Relaxed structures: In0.3125Al0.6875As/Al0.5Ga0.5As0.625Sb0.375 on In0.375Al0.625As(001)

Each layer is strained to the substrate's lattice, and an alloy is one quasirandom cell.

A superlattice of the two layers (Al29As39Ga10In9Sb9), relaxed in r2SCAN:
96
Lattice="8.235 0 0 0 8.235 0 0 0 34.8297" pbc="T T T"
Al 4.086 4.134 0.693
In 4.055 8.217 0.712
In 0.016 4.133 0.836
In 0.058 8.22 0.861
As 6.034 4.212 2.193
As 2.186 4.117 2.307
As 6.134 8.143 2.278
As 2.102 0.004 2.448
Al 2.089 2.088 3.746
In 6.135 2.079 3.712
Al 2.089 6.15 3.734
Al 6.137 6.159 3.677
As 4.139 6.171 5.114
As 8.206 6.159 5.052
As 0.082 2.071 5.173
As 4.021 2.064 5.24
Al 8.222 4.148 6.495
Al 4.122 4.151 6.525
Al 4.119 8.202 6.52
Al 8.224 8.201 6.492
As 2.05 4.23 7.827
As 2.059 8.127 7.849
As 6.165 0.001 7.916
As 6.177 4.119 7.896
In 2.075 2.074 9.305
Al 6.158 2.077 9.302
Al 2.07 6.164 9.3
Al 6.159 6.162 9.293
As 0.003 6.173 10.605
As 8.13 2.062 10.725
As 4.108 6.078 10.694
As 4.221 2.161 10.812
Al 4.118 4.157 12.248
In 4.131 8.201 12.238
In 8.228 8.195 12.239
In 0.004 4.158 12.253
As 6.08 4.246 13.717
As 2.06 0.004 13.82
As 2.157 4.124 13.764
As 6.183 8.123 13.824
Al 2.073 2.063 15.159
In 6.175 2.097 15.202
Al 2.071 6.182 15.16
Al 6.17 6.153 15.237
As 4.005 2.049 16.648
As 0.033 6.174 16.579
As 4.092 6.193 16.573
As 0.125 2.064 16.655
Ga 4.018 4.14 17.944
Al 0.134 4.137 17.982
Al 0.024 8.22 18.014
Al 4.102 8.22 17.994
Sb 6.16 4.115 19.413
As 2.083 8.22 19.393
As 6.158 8.231 19.383
As 2.095 4.135 19.458
Al 2.149 2.029 20.782
Al 2.15 6.208 20.805
Al 6.079 1.946 20.886
Ga 6.093 6.266 20.883
Sb 0.031 2.018 22.345
As 4.082 2.019 22.295
As 4.092 6.215 22.297
Sb 0.023 6.221 22.353
Ga 4.058 4.121 23.639
Ga 4.104 8.232 23.743
Ga 0.108 4.119 23.864
Al 0.009 0.004 24.003
As 6.099 0.001 25.246
As 2.151 4.12 25.22
Sb 6.129 4.115 25.237
As 2.138 8.232 25.231
Al 2.178 2.041 26.597
Ga 2.167 6.192 26.61
Ga 6.056 1.967 26.718
Ga 6.059 6.267 26.715
Sb 0.027 2.004 28.14
As 4.073 2.017 28.138
Sb 0.029 6.221 28.147
As 4.077 6.211 28.139
Ga 4.061 4.115 29.446
Al 4.087 8.234 29.573
Al 0.123 4.109 29.674
Al 0.014 0 29.836
As 2.167 4.106 31.02
Sb 6.118 4.108 31.039
As 2.153 0.009 31.096
As 6.07 8.228 31.075
Al 2.202 6.153 32.414
Al 2.205 2.08 32.458
Ga 6.02 6.24 32.54
Al 6.008 1.963 32.553
Sb 0.013 2.045 33.897
Sb 0.027 6.19 33.865
As 4.077 2.143 34.048
As 4.058 6.09 34.008
